Relaxed structures from a DFT study of the bcc Mo(110) / 12.5 Si atoms per nm² / bcc Mo(110) junction

They can include metastable forms and reference structures, such as a clean host or a free molecule. Learned potentials proposed many of the starting structures, and made any amorphous part.

The stack (Mo81Si7), relaxed in r2SCAN under constraints:
88
Lattice="7.7178 0 0 2.5726 7.2764 0 0 0 36" pbc="T T F"
Mo 3.859 0 6.5
Mo 1.286 0.91 6.5
Mo 6.431 1.819 6.5
Mo 3.859 2.729 6.5
Mo 1.286 3.638 6.5
Mo 6.431 4.548 6.5
Mo 3.859 5.457 6.5
Mo 9.004 6.367 6.5
Mo 0 0 8.728
Mo 5.145 0.91 8.728
Mo 2.573 1.819 8.728
Mo 7.718 2.729 8.728
Mo 5.145 3.638 8.728
Mo 2.573 4.548 8.728
Mo 7.718 5.457 8.728
Mo 5.145 6.367 8.728
Mo 6.432 1.822 10.944
Mo 6.43 4.547 10.939
Mo 3.861 5.458 10.946
Mo 9.004 6.368 10.95
Mo 3.857 0.003 10.951
Mo 1.289 0.912 10.955
Mo 3.852 2.724 10.967
Mo 1.288 3.635 10.953
Mo 0.004 0.005 13.101
Mo 5.133 3.63 13.144
Mo 7.741 5.475 13.141
Mo 5.13 0.92 13.248
Mo 2.529 1.787 13.155
Mo 7.683 2.77 13.221
Mo 2.578 4.53 13.25
Mo 5.173 6.322 13.221
Si 3.751 2.652 15.138
Si 6.468 4.575 15.105
Si 9.078 6.42 15.105
Mo 1.134 0.802 15.249
Mo 6.362 1.907 15.451
Mo 9.018 3.7 15.485
Mo 3.917 5.363 15.451
Mo 6.496 7.268 15.485
Mo 9.15 6.47 17.537
Mo 3.969 2.806 17.587
Mo 6.555 4.637 17.564
Mo 1.563 1.11 17.687
Si 4.061 0.064 17.945
Si 6.559 1.935 17.926
Si 1.412 3.81 17.945
Si 4.01 5.542 17.926
Mo 0.163 0.117 19.784
Mo 2.735 1.936 19.849
Mo 5.291 3.744 19.787
Mo 7.866 5.564 19.799
Mo 5.305 1.015 19.913
Mo 7.863 2.844 19.902
Mo 2.723 4.665 19.913
Mo 5.3 6.469 19.902
Mo 4.014 0.107 22.091
Mo 1.437 1.019 22.099
Mo 6.584 1.927 22.085
Mo 4.011 2.838 22.099
Mo 1.437 3.752 22.092
Mo 6.585 4.658 22.095
Mo 4.01 5.568 22.084
Mo 9.156 6.476 22.096
Mo 0.152 0.109 24.305
Mo 5.298 1.02 24.329
Mo 2.724 1.928 24.304
Mo 7.87 2.838 24.327
Mo 5.298 3.748 24.304
Mo 2.726 4.657 24.329
Mo 7.87 5.567 24.305
Mo 5.297 6.476 24.327
Mo 4.01 0.108 26.548
Mo 1.438 1.018 26.548
Mo 6.583 1.927 26.548
Mo 4.01 2.837 26.548
Mo 1.438 3.746 26.548
Mo 6.583 4.656 26.548
Mo 4.01 5.565 26.548
Mo 9.155 6.475 26.548
Mo 0.151 0.108 28.776
Mo 5.296 1.018 28.776
Mo 2.724 1.927 28.776
Mo 7.869 2.837 28.776
Mo 5.296 3.746 28.776
Mo 2.724 4.656 28.776
Mo 7.869 5.565 28.776
Mo 5.296 6.475 28.776

The stack (Mo80Si7), relaxed in r2SCAN under constraints:
87
Lattice="7.7178 0 0 2.5726 7.2764 0 0 0 36" pbc="T T F"
Mo 3.859 0 6.5
Mo 1.286 0.91 6.5
Mo 6.431 1.819 6.5
Mo 3.859 2.729 6.5
Mo 1.286 3.638 6.5
Mo 6.431 4.548 6.5
Mo 3.859 5.457 6.5
Mo 9.004 6.367 6.5
Mo 0 0 8.728
Mo 5.145 0.91 8.728
Mo 2.573 1.819 8.728
Mo 7.718 2.729 8.728
Mo 5.145 3.638 8.728
Mo 2.573 4.548 8.728
Mo 7.718 5.457 8.728
Mo 5.145 6.367 8.728
Mo 3.862 2.727 10.94
Mo 3.862 0 10.953
Mo 1.277 0.911 10.952
Mo 6.427 1.822 10.97
Mo 8.998 3.637 10.95
Mo 6.44 4.547 10.955
Mo 3.857 5.461 10.956
Mo 9.008 6.369 10.979
Mo 2.54 1.798 13.144
Mo 7.688 0.014 13.216
Mo 5.143 0.934 13.211
Mo 7.711 2.703 13.209
Mo 5.182 3.655 13.198
Mo 2.589 4.53 13.174
Mo 7.735 5.461 13.162
Mo 5.153 6.368 13.156
Si 3.827 2.742 15.16
Mo 1.313 3.622 15.345
Mo 3.866 5.474 15.348
Mo 6.45 7.267 15.325
Mo 1.338 0.876 15.416
Mo 6.47 4.562 15.353
Mo 9.035 6.339 15.389
Mo 6.35 1.903 15.721
Si 8.255 2.429 17.45
Si 5.215 3.711 17.45
Si 5.258 0.125 17.465
Mo 3.338 1.9 17.458
Mo 2.665 4.434 17.456
Mo 5.252 6.247 17.485
Si 2.735 7.018 17.466
Mo 6.22 2.025 19.147
Mo 1.293 0.844 19.511
Mo 1.277 3.588 19.549
Mo 9.019 6.286 19.509
Si 6.551 4.607 19.616
Mo 3.863 5.438 19.569
Mo 6.442 7.247 19.598
Si 3.729 2.664 19.799
Mo 5.111 0.923 21.696
Mo 7.65 2.71 21.666
Mo 5.13 3.627 21.7
Mo 2.554 4.502 21.729
Mo 5.126 6.322 21.738
Mo 10.228 7.274 21.686
Mo 2.495 1.765 21.785
Mo 7.717 5.444 21.759
Mo 1.235 0.889 23.938
Mo 6.394 1.797 23.935
Mo 3.812 5.443 23.946
Mo 8.968 6.352 23.928
Mo 3.828 2.709 23.958
Mo 8.963 3.617 23.951
Mo 6.398 4.521 23.95
Mo 6.397 7.254 23.954
Mo 5.105 0.889 26.173
Mo 2.533 1.798 26.173
Mo 7.678 2.708 26.173
Mo 5.105 3.617 26.173
Mo 2.533 4.527 26.173
Mo 7.678 5.436 26.173
Mo 5.105 6.346 26.173
Mo 10.25 7.256 26.173
Mo 1.246 0.889 28.4
Mo 6.391 1.798 28.4
Mo 3.819 2.708 28.4
Mo 8.964 3.617 28.4
Mo 6.391 4.527 28.4
Mo 3.819 5.436 28.4
Mo 8.964 6.346 28.4
Mo 6.391 7.256 28.4

The stack (Mo83Si7), relaxed in r2SCAN under constraints:
90
Lattice="7.7178 0 0 2.5726 7.2764 0 0 0 36" pbc="T T F"
Mo 3.859 0 6.5
Mo 1.286 0.91 6.5
Mo 6.431 1.819 6.5
Mo 3.859 2.729 6.5
Mo 1.286 3.638 6.5
Mo 6.431 4.548 6.5
Mo 3.859 5.457 6.5
Mo 9.004 6.367 6.5
Mo 0 0 8.728
Mo 5.145 0.91 8.728
Mo 2.573 1.819 8.728
Mo 7.718 2.729 8.728
Mo 5.145 3.638 8.728
Mo 2.573 4.548 8.728
Mo 7.718 5.457 8.728
Mo 5.145 6.367 8.728
Mo 9.004 3.64 10.95
Mo 3.857 5.455 10.941
Mo 6.429 7.272 10.946
Mo 1.277 0.909 10.962
Mo 6.434 1.82 10.954
Mo 3.859 2.724 10.956
Mo 6.433 4.546 10.959
Mo 9.005 6.372 10.99
Mo 5.137 0.927 13.203
Mo 2.55 1.803 13.159
Mo 7.726 2.731 13.184
Mo 5.153 3.655 13.167
Mo 2.59 4.547 13.197
Mo 7.734 5.466 13.18
Mo 5.124 6.352 13.167
Mo 2.571 7.272 13.184
Si 3.795 2.714 15.315
Mo 1.328 3.694 15.337
Mo 6.326 7.196 15.26
Mo 6.408 1.854 15.355
Mo 6.442 4.539 15.408
Mo 1.256 0.896 15.467
Mo 3.878 5.417 15.451
Mo 9.093 6.426 15.519
Si 4.788 0.891 17.108
Si 7.806 3.244 17.384
Mo 2.412 1.705 17.646
Mo 5.074 3.405 17.583
Mo 2.643 4.286 17.653
Mo 7.964 5.679 17.749
Si 3.16 6.67 17.693
Mo 5.489 6.119 17.81
Mo 6.99 1.203 18.134
Mo 4.712 0.973 19.51
Mo 8.806 3.333 19.837
Mo 6.332 3.783 19.881
Mo 1.583 0.474 20.001
Si 3.421 2.799 19.961
Mo 3.937 5.162 19.95
Mo 9.2 6.043 20.043
Si 6.455 6.218 20.27
Si 6.916 1.288 20.542
Mo 5.198 3.056 22.143
Mo 2.742 1.329 22.188
Mo 2.672 4.051 22.222
Mo 7.83 4.938 22.248
Mo 5.266 0.322 22.3
Mo 5.22 5.772 22.334
Mo 2.721 6.78 22.304
Mo 7.946 2.276 22.401
Mo 1.422 0.384 24.503
Mo 6.547 1.3 24.505
Mo 3.99 2.198 24.491
Mo 1.432 3.125 24.508
Mo 6.548 4.012 24.498
Mo 3.984 4.918 24.496
Mo 9.138 5.836 24.501
Mo 6.549 6.751 24.493
Mo 5.272 0.383 26.723
Mo 2.699 1.293 26.723
Mo 7.845 2.202 26.723
Mo 5.272 3.112 26.723
Mo 2.699 4.022 26.723
Mo 7.845 4.931 26.723
Mo 5.272 5.841 26.723
Mo 2.699 6.75 26.723
Mo 1.413 0.383 28.951
Mo 6.558 1.293 28.951
Mo 3.986 2.202 28.951
Mo 1.413 3.112 28.951
Mo 6.558 4.022 28.951
Mo 3.986 4.931 28.951
Mo 9.131 5.841 28.951
Mo 6.558 6.75 28.951

One of the parted halves (Mo37Si3), relaxed in r2SCAN with the first 16 atoms held:
40
Lattice="7.7178 0 0 2.5726 7.2764 0 0 0 36" pbc="T T F"
Mo 3.859 0 6.5
Mo 1.286 0.91 6.5
Mo 6.431 1.819 6.5
Mo 3.859 2.729 6.5
Mo 1.286 3.638 6.5
Mo 6.431 4.548 6.5
Mo 3.859 5.457 6.5
Mo 9.004 6.367 6.5
Mo 0 0 8.728
Mo 5.145 0.91 8.728
Mo 2.573 1.819 8.728
Mo 7.718 2.729 8.728
Mo 5.145 3.638 8.728
Mo 2.573 4.548 8.728
Mo 7.718 5.457 8.728
Mo 5.145 6.367 8.728
Mo 3.853 0.005 10.946
Mo 6.438 1.814 10.946
Mo 1.289 3.63 10.948
Mo 6.431 4.548 10.949
Mo 3.857 5.465 10.948
Mo 1.286 0.909 10.967
Mo 3.854 2.727 10.959
Mo 9.009 6.369 10.959
Mo 5.116 3.616 13.127
Mo 7.747 5.478 13.127
Mo 0.042 0.032 13.163
Mo 5.145 0.909 13.242
Mo 2.53 1.787 13.163
Mo 7.675 2.791 13.237
Mo 2.573 4.548 13.248
Mo 5.188 6.305 13.238
Si 6.432 4.55 15.187
Mo 1.286 0.91 15.269
Mo 6.334 1.911 15.292
Si 3.66 2.588 15.315
Mo 8.952 3.755 15.293
Mo 3.91 5.342 15.293
Si 9.202 6.509 15.315
Mo 6.529 7.187 15.293

One of the parted halves (Mo44Si4), relaxed in r2SCAN with the first 16 atoms held:
48
Lattice="7.7178 0 0 2.5726 7.2764 0 0 0 36" pbc="T T F"
Mo 5.278 0.626 26.273
Mo 2.705 1.536 26.273
Mo 7.85 2.445 26.273
Mo 5.278 3.355 26.273
Mo 2.705 4.264 26.273
Mo 7.85 5.174 26.273
Mo 5.278 6.083 26.273
Mo 2.705 6.993 26.273
Mo 1.419 0.626 28.501
Mo 6.564 1.536 28.501
Mo 3.991 2.445 28.501
Mo 1.419 3.355 28.501
Mo 6.564 4.264 28.501
Mo 3.991 5.174 28.501
Mo 9.136 6.083 28.501
Mo 6.564 6.993 28.501
Si 5.586 0.681 17.415
Si 2.621 1.837 17.475
Mo 7.805 2.395 17.495
Mo 5.033 3.275 17.484
Si 2.472 4.356 17.495
Mo 7.785 5.339 17.481
Mo 2.895 6.954 17.457
Si 5.312 5.975 17.588
Mo 1.473 0.589 19.549
Mo 6.507 4.305 19.509
Mo 9.14 6.097 19.516
Mo 6.601 1.552 19.605
Mo 3.99 2.433 19.6
Mo 1.384 3.323 19.579
Mo 3.968 5.143 19.641
Mo 6.583 7.022 19.627
Mo 5.283 0.616 21.816
Mo 2.694 1.544 21.844
Mo 7.841 2.448 21.804
Mo 5.285 3.351 21.828
Mo 2.689 4.266 21.81
Mo 7.851 5.17 21.816
Mo 5.285 6.087 21.809
Mo 2.707 6.998 21.817
Mo 1.419 0.625 24.03
Mo 3.989 2.446 24.037
Mo 6.564 4.269 24.036
Mo 3.988 5.172 24.044
Mo 9.135 6.082 24.048
Mo 6.57 6.996 24.049
Mo 6.566 1.538 24.054
Mo 1.415 3.358 24.064

One of the parted halves (Mo44Si4), relaxed in r2SCAN with the first 16 atoms held:
48
Lattice="7.7178 0 0 2.5726 7.2764 0 0 0 36" pbc="T T F"
Mo 3.859 0 6.5
Mo 1.286 0.91 6.5
Mo 6.431 1.819 6.5
Mo 3.859 2.729 6.5
Mo 1.286 3.638 6.5
Mo 6.431 4.548 6.5
Mo 3.859 5.457 6.5
Mo 9.004 6.367 6.5
Mo 0 0 8.728
Mo 5.145 0.91 8.728
Mo 2.573 1.819 8.728
Mo 7.718 2.729 8.728
Mo 5.145 3.638 8.728
Mo 2.573 4.548 8.728
Mo 7.718 5.457 8.728
Mo 5.145 6.367 8.728
Mo 1.285 3.636 10.937
Mo 3.86 5.457 10.937
Mo 3.855 0 10.953
Mo 1.293 0.912 10.955
Mo 6.431 1.822 10.952
Mo 3.863 2.724 10.982
Mo 6.429 4.543 10.955
Mo 9.003 6.37 10.967
Mo 0.01 0.016 13.152
Mo 5.158 0.893 13.225
Mo 2.581 1.829 13.176
Mo 7.716 2.729 13.187
Mo 5.136 3.636 13.175
Mo 2.574 4.547 13.18
Mo 7.702 5.452 13.152
Mo 5.146 6.369 13.185
Si 8.991 6.387 15.299
Mo 1.278 0.927 15.438
Mo 6.442 1.821 15.399
Mo 9.008 3.688 15.351
Mo 6.419 4.561 15.436
Mo 3.813 5.471 15.351
Mo 6.428 7.269 15.398
Mo 3.88 2.7 15.482
Mo 7.483 0.261 17.438
Mo 2.443 4.734 17.381
Mo 7.551 5.77 17.436
Si 4.979 1.146 17.494
Mo 2.47 1.822 17.512
Si 7.816 3.068 17.539
Mo 5.178 3.736 17.512
Si 4.795 6.388 17.539

One of the parted halves (Mo37Si3), relaxed in r2SCAN with the first 16 atoms held:
40
Lattice="7.7178 0 0 2.5726 7.2764 0 0 0 36" pbc="T T F"
Mo 5.278 0.626 26.273
Mo 2.705 1.536 26.273
Mo 7.85 2.445 26.273
Mo 5.278 3.355 26.273
Mo 2.705 4.264 26.273
Mo 7.85 5.174 26.273
Mo 5.278 6.083 26.273
Mo 2.705 6.993 26.273
Mo 1.419 0.626 28.501
Mo 6.564 1.536 28.501
Mo 3.991 2.445 28.501
Mo 1.419 3.355 28.501
Mo 6.564 4.264 28.501
Mo 3.991 5.174 28.501
Mo 9.136 6.083 28.501
Mo 6.564 6.993 28.501
Si 1.251 0.855 19.72
Mo 6.505 1.55 19.7
Mo 3.949 2.308 19.691
Mo 1.431 3.407 19.701
Mo 6.493 4.361 19.702
Si 3.925 4.915 19.7
Mo 9.282 6.075 19.696
Si 6.836 6.969 19.697
Mo 2.715 1.493 21.805
Mo 7.855 2.442 21.77
Mo 5.241 3.387 21.767
Mo 7.829 5.216 21.763
Mo 5.277 6.092 21.821
Mo 2.739 6.966 21.804
Mo 5.32 0.642 21.862
Mo 2.682 4.228 21.865
Mo 6.565 1.545 24.033
Mo 1.411 3.359 24.033
Mo 6.573 4.251 24.04
Mo 4.004 5.178 24.049
Mo 6.557 6.983 24.05
Mo 1.411 0.635 24.062
Mo 3.992 2.441 24.055
Mo 9.138 6.081 24.053

One of the parted halves (Mo37Si3), relaxed in r2SCAN with the first 16 atoms held:
40
Lattice="7.7178 0 0 2.5726 7.2764 0 0 0 36" pbc="T T F"
Mo 3.859 0 6.5
Mo 1.286 0.91 6.5
Mo 6.431 1.819 6.5
Mo 3.859 2.729 6.5
Mo 1.286 3.638 6.5
Mo 6.431 4.548 6.5
Mo 3.859 5.457 6.5
Mo 9.004 6.367 6.5
Mo 0 0 8.728
Mo 5.145 0.91 8.728
Mo 2.573 1.819 8.728
Mo 7.718 2.729 8.728
Mo 5.145 3.638 8.728
Mo 2.573 4.548 8.728
Mo 7.718 5.457 8.728
Mo 5.145 6.367 8.728
Mo 3.857 0.008 10.948
Mo 6.425 1.824 10.947
Mo 1.292 3.633 10.947
Mo 3.861 5.449 10.948
Mo 9.004 6.367 10.949
Mo 1.291 0.912 10.959
Mo 3.859 2.729 10.967
Mo 6.426 4.546 10.959
Mo 0.029 0.021 13.127
Mo 7.689 5.436 13.127
Mo 5.188 0.848 13.238
Mo 2.615 1.851 13.163
Mo 7.718 2.729 13.242
Mo 5.103 3.606 13.164
Mo 2.529 4.609 13.238
Mo 5.145 6.367 13.248
Si 9.003 6.367 15.187
Si 1.485 1.052 15.317
Mo 6.528 1.728 15.293
Mo 3.859 2.729 15.27
Mo 8.906 3.729 15.293
Si 6.232 4.406 15.317
Mo 3.806 5.574 15.293
Mo 6.482 7.16 15.293

One of the parted halves (Mo44Si4), relaxed in r2SCAN with the first 16 atoms held:
48
Lattice="7.7178 0 0 2.5726 7.2764 0 0 0 36" pbc="T T F"
Mo 5.278 0.626 26.273
Mo 2.705 1.536 26.273
Mo 7.85 2.445 26.273
Mo 5.278 3.355 26.273
Mo 2.705 4.264 26.273
Mo 7.85 5.174 26.273
Mo 5.278 6.083 26.273
Mo 2.705 6.993 26.273
Mo 1.419 0.626 28.501
Mo 6.564 1.536 28.501
Mo 3.991 2.445 28.501
Mo 1.419 3.355 28.501
Mo 6.564 4.264 28.501
Mo 3.991 5.174 28.501
Mo 9.136 6.083 28.501
Mo 6.564 6.993 28.501
Mo 5.28 0.625 17.47
Mo 7.85 2.443 17.47
Mo 2.706 4.262 17.47
Mo 5.279 6.082 17.47
Si 2.706 1.534 17.576
Si 5.279 3.354 17.576
Si 7.851 5.172 17.576
Si 2.706 6.991 17.576
Mo 6.563 1.537 19.511
Mo 1.418 3.356 19.51
Mo 3.99 5.175 19.511
Mo 6.563 6.994 19.51
Mo 1.418 0.627 19.64
Mo 3.991 2.446 19.64
Mo 6.563 4.265 19.64
Mo 9.136 6.084 19.64
Mo 5.277 0.627 21.83
Mo 2.705 1.537 21.801
Mo 7.85 2.446 21.83
Mo 5.277 3.355 21.801
Mo 2.704 4.265 21.829
Mo 7.85 5.175 21.801
Mo 5.277 6.084 21.829
Mo 2.705 6.994 21.801
Mo 6.564 1.536 24.031
Mo 1.418 3.355 24.031
Mo 3.991 5.174 24.031
Mo 6.563 6.993 24.031
Mo 1.419 0.627 24.056
Mo 3.991 2.446 24.056
Mo 6.564 4.265 24.056
Mo 9.136 6.084 24.056

One of the parted halves (Mo44Si4), relaxed in r2SCAN with the first 16 atoms held:
48
Lattice="7.7178 0 0 2.5726 7.2764 0 0 0 36" pbc="T T F"
Mo 3.859 0 6.5
Mo 1.286 0.91 6.5
Mo 6.431 1.819 6.5
Mo 3.859 2.729 6.5
Mo 1.286 3.638 6.5
Mo 6.431 4.548 6.5
Mo 3.859 5.457 6.5
Mo 9.004 6.367 6.5
Mo 0 0 8.728
Mo 5.145 0.91 8.728
Mo 2.573 1.819 8.728
Mo 7.718 2.729 8.728
Mo 5.145 3.638 8.728
Mo 2.573 4.548 8.728
Mo 7.718 5.457 8.728
Mo 5.145 6.367 8.728
Mo 1.29 0.907 10.937
Mo 3.857 2.727 10.946
Mo 6.434 1.819 10.963
Mo 1.286 3.64 10.971
Mo 6.425 4.545 10.951
Mo 3.86 5.459 10.952
Mo 9.007 6.37 10.957
Mo 6.431 7.273 10.965
Mo 0.016 0 13.191
Mo 5.138 0.915 13.173
Mo 2.581 1.818 13.197
Mo 7.729 2.723 13.157
Mo 5.139 3.65 13.184
Mo 2.57 4.545 13.184
Mo 7.711 5.456 13.191
Mo 5.144 6.373 13.185
Mo 1.32 0.944 15.422
Mo 6.433 1.834 15.403
Mo 3.822 2.715 15.395
Mo 6.413 4.521 15.372
Mo 9.027 6.401 15.36
Mo 8.95 3.679 15.454
Mo 3.855 5.446 15.484
Mo 6.489 7.238 15.492
Si 7.685 5.563 17.411
Mo 5.389 0.989 17.516
Mo 2.618 1.873 17.507
Si 7.804 2.426 17.528
Mo 2.386 4.588 17.544
Mo 5.212 6.203 17.518
Si 2.806 7.184 17.506
Si 4.844 3.584 17.583

One of the parted halves (Mo37Si3), relaxed in r2SCAN with the first 16 atoms held:
40
Lattice="7.7178 0 0 2.5726 7.2764 0 0 0 36" pbc="T T F"
Mo 5.278 0.626 26.273
Mo 2.705 1.536 26.273
Mo 7.85 2.445 26.273
Mo 5.278 3.355 26.273
Mo 2.705 4.264 26.273
Mo 7.85 5.174 26.273
Mo 5.278 6.083 26.273
Mo 2.705 6.993 26.273
Mo 1.419 0.626 28.501
Mo 6.564 1.536 28.501
Mo 3.991 2.445 28.501
Mo 1.419 3.355 28.501
Mo 6.564 4.264 28.501
Mo 3.991 5.174 28.501
Mo 9.136 6.083 28.501
Mo 6.564 6.993 28.501
Si 1.617 0.768 19.684
Mo 6.661 1.445 19.708
Mo 3.991 2.446 19.731
Mo 1.321 3.446 19.708
Si 6.364 4.123 19.684
Mo 3.939 5.29 19.707
Mo 6.615 6.877 19.707
Si 9.136 6.084 19.814
Mo 5.32 0.564 21.763
Mo 2.747 1.568 21.837
Mo 7.85 2.445 21.758
Mo 5.235 3.323 21.837
Mo 2.662 4.326 21.763
Mo 5.278 6.083 21.752
Mo 7.821 5.152 21.874
Mo 2.734 7.014 21.874
Mo 1.424 0.628 24.041
Mo 3.991 2.445 24.034
Mo 6.559 4.262 24.041
Mo 6.558 1.541 24.054
Mo 1.425 3.35 24.054
Mo 3.993 5.166 24.053
Mo 9.136 6.083 24.052
Mo 6.562 7.001 24.053

One of the parted halves (Mo43Si5), relaxed in r2SCAN with the first 16 atoms held:
48
Lattice="7.7178 0 0 2.5726 7.2764 0 0 0 36" pbc="T T F"
Mo 3.859 0 6.5
Mo 1.286 0.91 6.5
Mo 6.431 1.819 6.5
Mo 3.859 2.729 6.5
Mo 1.286 3.638 6.5
Mo 6.431 4.548 6.5
Mo 3.859 5.457 6.5
Mo 9.004 6.367 6.5
Mo 0 0 8.728
Mo 5.145 0.91 8.728
Mo 2.573 1.819 8.728
Mo 7.718 2.729 8.728
Mo 5.145 3.638 8.728
Mo 2.573 4.548 8.728
Mo 7.718 5.457 8.728
Mo 5.145 6.367 8.728
Mo 1.288 0.907 10.943
Mo 6.43 4.55 10.944
Mo 6.431 1.819 10.973
Mo 3.859 2.729 10.951
Mo 1.287 3.638 10.973
Mo 3.861 5.459 10.963
Mo 9.004 6.367 10.951
Mo 6.43 7.274 10.963
Mo 7.716 2.731 13.139
Mo 5.146 0.91 13.174
Mo 2.576 1.805 13.197
Mo 5.144 3.651 13.202
Mo 2.575 4.546 13.174
Mo 7.707 5.463 13.201
Mo 5.146 6.367 13.186
Mo 2.584 7.269 13.197
Mo 1.288 0.907 15.38
Mo 6.462 1.822 15.405
Mo 3.87 2.735 15.356
Mo 8.991 3.612 15.403
Mo 6.431 4.549 15.404
Mo 8.995 6.359 15.351
Mo 3.866 0.017 15.514
Mo 3.84 5.456 15.513
Si 2.756 1.762 17.45
Si 2.563 7.082 17.448
Si 7.559 2.958 17.495
Si 4.907 3.764 17.469
Si 7.682 5.726 17.467
Mo 5.106 6.423 17.549
Mo 5.401 1.121 17.553
Mo 2.287 4.374 17.554

One of the parted halves (Mo38Si2), relaxed in r2SCAN with the first 16 atoms held:
40
Lattice="7.7178 0 0 2.5726 7.2764 0 0 0 36" pbc="T T F"
Mo 5.278 0.626 26.273
Mo 2.705 1.536 26.273
Mo 7.85 2.445 26.273
Mo 5.278 3.355 26.273
Mo 2.705 4.264 26.273
Mo 7.85 5.174 26.273
Mo 5.278 6.083 26.273
Mo 2.705 6.993 26.273
Mo 1.419 0.626 28.501
Mo 6.564 1.536 28.501
Mo 3.991 2.445 28.501
Mo 1.419 3.355 28.501
Mo 6.564 4.264 28.501
Mo 3.991 5.174 28.501
Mo 9.136 6.083 28.501
Mo 6.564 6.993 28.501
Mo 1.487 0.531 19.705
Mo 6.544 1.527 19.717
Mo 3.992 2.446 19.692
Mo 1.438 3.364 19.718
Mo 6.496 4.363 19.706
Si 3.858 5.081 19.698
Mo 9.137 6.084 19.695
Si 6.699 7.089 19.697
Mo 2.732 1.493 21.779
Mo 7.851 2.446 21.76
Mo 5.251 3.399 21.779
Mo 7.818 5.213 21.776
Mo 2.737 6.955 21.775
Mo 5.311 0.653 21.862
Mo 2.672 4.238 21.862
Mo 5.278 6.083 21.862
Mo 1.41 0.639 24.047
Mo 6.572 1.541 24.029
Mo 1.411 3.35 24.029
Mo 6.572 4.252 24.047
Mo 3.991 2.445 24.059
Mo 3.995 5.177 24.059
Mo 9.136 6.084 24.057
Mo 6.561 6.99 24.059
